Relaxed surfaces of Cu2InSe3 (Cc)

Miller indices refer to the conventional cell with roughly a = 7.1 Å, b = 12.2 Å, c = 7.0 Å, beta = 109.5°. A slab's termination, or an adsorbate's site, needn't be the most stable one. Unless it was free, the lattice is the bulk crystal's, which may come from another functional.

A (110) slab (8 Cu, 4 In and 12 Se atoms), relaxed in r2SCAN+rVV10 with the first 10 atoms held:
24
Lattice="6.8958 0 0 1.1599 6.841 0 0 0 25.7074" pbc="T T F"
Se 5.822 3.864 10.74
In 6.84 6.276 10.951
Se 2.374 5.835 11.818
Cu 2.306 1.134 11.903
Se 4.493 0.825 12.779
Cu 5.735 2.838 12.928
Se 1.13 2.525 13.435
Cu 2.288 4.548 13.863
Se 4.578 4.289 14.4
Cu 5.754 6.33 14.744
Se 3.442 5.437 7.412
Cu 0.812 0.149 8.201
Cu 3.188 0.481 8.415
Se 5.512 0.569 8.581
Cu 6.881 2.217 9.435
Se 2.271 2.147 9.742
In 3.439 4.481 9.81
Se 1.055 5.796 15.431
In 1.172 1.242 15.716
Se 3.561 0.687 16.568
In 4.577 3.131 16.752
Cu 1.592 4.449 17.287
Se 7.004 2.672 17.612
Se 3.524 4.86 18.325

A (110) slab (8 Cu, 4 In and 12 Se atoms), relaxed in r2SCAN+rVV10 with the first 8 atoms held:
24
Lattice="6.8958 0 0 1.1599 6.841 0 0 0 25.3498" pbc="T T F"
Se 3.534 2.142 11.311
Cu 4.626 4.282 11.396
Se 6.813 3.973 12.272
Cu 1.159 5.985 12.421
Se 3.45 5.673 12.928
Cu 3.447 0.854 13.356
Se 5.738 0.596 13.893
Cu 6.914 2.637 14.237
Se 4.246 2.101 7.116
Cu 5.678 3.614 7.985
Se 1.118 3.749 8.022
Cu 2.28 5.466 9.004
Se 4.596 5.281 9.237
In 4.551 0.805 9.256
Se 0.048 0.267 10.249
In 1.14 2.675 10.372
Se 2.215 2.122 14.948
In 3.371 4.451 15.205
Se 5.87 4.005 15.901
In 6.963 6.444 16.329
Cu 2.805 0.881 16.834
Cu 4.981 2.419 17.241
Se 2.452 5.87 17.158
Se 4.52 0.553 18.373

A (010) slab (8 Cu, 4 In and 12 Se atoms), relaxed in r2SCAN+rVV10 with the first 8 atoms held:
24
Lattice="6.8958 0 0 2.3198 6.5626 0 0 0 24.6561" pbc="T T F"
Cu 5.767 6.561 11.335
Se 8.058 5.967 11.366
Se 3.534 2.411 11.483
In 8 3.383 11.455
Se 4.525 5.727 13.173
Cu 6.914 0.081 13.322
Cu 4.626 3.362 13.402
Se 6.813 2.446 13.551
Se 3.404 2.489 7.052
Se 7.864 5.667 7.444
Cu 1.473 3.488 7.848
Cu 3.675 0.332 7.851
In 4.504 3.348 9.203
Cu 9.082 6.438 9.249
Se 6.941 2.336 9.286
Se 4.545 5.951 9.397
Se 8.101 5.61 15.197
In 3.401 0.094 15.278
Se 3.331 2.672 15.289
Cu 7.892 3.165 15.592
Cu 4.771 3.68 16.784
In 0.204 0.492 16.852
Se 4.688 5.887 17.564
Se 6.75 2.825 17.653

A (13-3) slab (24 Cu, 12 In and 36 Se atoms), relaxed in r2SCAN+rVV10 with the first 24 atoms held:
72
Lattice="12.0433 0 0 4.0671 11.3164 0 0 0 24.6077" pbc="T T F"
Se 13.516 5.06 11.156
In 7.443 6.354 11.234
In 3.496 0.562 11.328
Cu 7.439 0.699 11.325
Cu 11.559 0.692 11.342
Se 5.359 4.825 11.321
Cu 11.559 6.387 11.316
Se 9.717 10.45 11.345
Se 5.39 10.477 11.326
Se 13.555 10.759 11.336
Cu 3.491 6.3 11.365
Se 9.636 4.927 11.458
Se 7.482 2.22 13.15
In 1.409 3.514 13.227
Se 11.368 1.986 13.314
Cu 5.525 3.548 13.309
Se 3.682 7.61 13.338
Se 11.399 7.637 13.319
Se 7.521 7.92 13.329
In 13.572 9.039 13.321
Cu 5.471 9.176 13.318
Cu 9.592 9.169 13.335
Cu 9.5 3.461 13.358
Se 3.602 2.088 13.451
Se 13.343 4.854 7.146
Se 9.685 10.442 7.121
Se 5.347 10.454 7.051
Se 5.642 4.791 7.154
Se 9.402 5.084 7.193
Se 13.559 10.819 7.177
In 3.443 0.237 7.713
Cu 7.444 0.32 7.879
Cu 11.535 0.313 7.928
In 3.487 5.865 7.886
Cu 11.431 5.934 7.862
Cu 7.413 6.086 7.919
In 9.497 3.506 9.217
Cu 1.435 3.643 9.195
Cu 5.518 3.623 9.233
Se 7.529 7.991 9.219
In 13.452 9.234 9.182
Cu 9.555 9.3 9.224
Cu 5.553 9.392 9.169
Se 3.462 2.276 9.322
Se 7.326 2.066 9.397
Se 11.669 2.08 9.419
Se 11.354 7.71 9.369
Se 3.644 7.857 9.5
Se 5.505 10.795 15.085
Se 9.4 10.531 15.243
In 7.427 0.782 15.342
Se 9.744 4.83 15.281
Se 5.356 4.851 15.271
Se 13.53 5.103 15.327
Cu 11.534 0.854 15.439
In 7.568 6.217 15.361
Cu 11.499 6.486 15.434
Se 13.691 10.616 15.422
Cu 3.467 0.726 15.48
Cu 3.568 6.45 15.453
In 5.333 8.833 16.68
Cu 5.379 3.076 16.774
Cu 9.539 3.061 16.772
Cu 13.534 8.716 16.779
Cu 9.399 8.786 16.763
In 1.459 3.014 16.857
Se 11.452 7.935 17.223
Se 7.464 2.317 17.408
Se 3.345 7.575 17.549
Se 7.492 7.698 17.526
Se 3.58 1.869 17.572
Se 11.367 1.9 17.571

A (101) slab (24 Cu, 12 In and 36 Se atoms), relaxed in r2SCAN+rVV10 with the first 24 atoms held:
72
Lattice="11.3134 0 0 0 12.0054 0 0 0 24.6123" pbc="T T F"
In 8.479 1.094 11.241
In 2.822 4.908 11.241
Se 7.176 7.008 11.17
Se 1.52 11 11.17
Se 1.312 2.812 11.316
Se 6.968 3.191 11.316
Cu 2.87 9.044 11.301
Cu 8.527 8.964 11.301
Cu 2.807 0.974 11.357
Cu 8.464 5.028 11.357
Se 1.429 7.125 11.442
Se 7.086 10.883 11.442
Se 4.328 1.005 13.17
Se 9.985 4.998 13.17
In 5.631 7.097 13.241
In 11.288 10.911 13.241
Cu 0.022 3.042 13.301
Cu 5.679 2.961 13.301
Se 9.777 8.815 13.316
Se 4.12 9.193 13.316
Se 9.894 1.123 13.442
Se 4.238 4.88 13.442
Cu 11.273 6.977 13.357
Cu 5.616 11.031 13.357
Se 6.959 2.843 7.081
Se 1.303 3.16 7.081
Se 1.548 6.91 7.096
Se 7.205 11.098 7.096
Se 7.033 7.199 7.155
Se 1.376 10.809 7.155
In 2.386 1.011 7.833
In 8.042 4.991 7.833
Cu 2.476 8.892 7.832
Cu 8.133 9.116 7.832
Cu 8.216 1.061 7.875
Cu 2.559 4.942 7.875
Se 10.092 0.969 9.211
Cu 0.194 2.929 9.17
Cu 5.851 3.074 9.17
Se 4.435 5.034 9.211
Cu 5.795 7.011 9.191
In 0.067 7.082 9.175
In 5.723 10.927 9.175
Cu 0.138 10.997 9.191
Se 4.22 8.82 9.368
Se 9.876 9.188 9.368
Se 4.351 1.161 9.484
Se 10.007 4.841 9.484
Se 1.612 7.013 15.112
Se 7.268 10.995 15.112
In 2.786 1.116 15.276
Se 6.982 2.748 15.265
Se 1.325 3.255 15.265
In 8.442 4.887 15.276
Se 7.075 7.151 15.425
Cu 3.002 8.987 15.438
Cu 8.658 9.021 15.438
Se 1.419 10.857 15.425
Cu 8.599 0.963 15.5
Cu 2.942 5.04 15.5
In 10.959 7.167 16.687
In 5.302 10.841 16.687
Cu 5.242 2.862 16.789
Cu 10.899 3.141 16.789
Cu 5.161 6.997 16.774
Cu 10.818 11.011 16.774
Se 10.078 1.086 17.27
Se 4.422 4.917 17.27
Se 4.123 0.967 17.529
Se 9.78 5.035 17.529
Se 4.06 8.853 17.576
Se 9.717 9.155 17.576

A (22-1) slab (16 Cu, 8 In and 24 Se atoms), relaxed in r2SCAN+rVV10 with the first 18 atoms held:
48
Lattice="6.9386 0 0 1.1858 13.1629 0 0 0 25.9111" pbc="T T F"
In 5.97 9.628 10.727
Se 5.999 12.228 11.028
Cu 3.706 12.911 11.266
Se 2.459 2.117 11.444
Cu 7.206 2.981 11.698
Cu 4.944 6.19 12.22
Se 7.131 5.281 12.253
Se 4.815 8.494 12.744
Cu 2.606 9.38 12.793
Se 2.803 11.726 13.118
In 7.287 12.515 13.298
Se 6.179 1.946 13.628
In 3.631 2.579 13.701
Se 3.66 5.178 14.002
Cu 1.368 5.862 14.24
Se 1.307 8.231 14.418
Cu 6.053 9.095 14.672
Cu 3.791 12.303 15.194
Se 6.297 12.237 7.048
Se 2.851 2.768 7.406
In 3.103 0.239 7.871
Se 7.355 5.999 7.967
In 0.639 3.491 8.435
Se 4.91 9.097 8.428
Cu 5.331 6.838 8.795
Cu 7.097 13.13 9.038
Cu 3.033 10.101 9.228
Se 2.455 12.348 9.286
Cu 3.668 3.23 9.664
Se 5.881 2.251 9.814
Se 3.947 5.555 10.159
In 1.511 6.423 10.324
Se 1.579 8.992 10.677
Se 5.977 11.416 15.24
Se 2.405 1.441 15.673
Cu 7.058 2.226 15.881
Se 7.306 4.61 16.026
In 4.844 5.443 16.343
Se 4.898 8.053 16.515
Cu 7.561 12.316 16.703
In 2.318 8.858 16.783
Se 2.666 11.369 17.123
Cu 3.854 2.385 17.216
Se 5.76 1.189 17.502
Cu 1.525 5.67 17.726
Cu 6.646 7.654 17.894
Se 3.487 4.39 18.251
Se 1.66 7.612 18.976
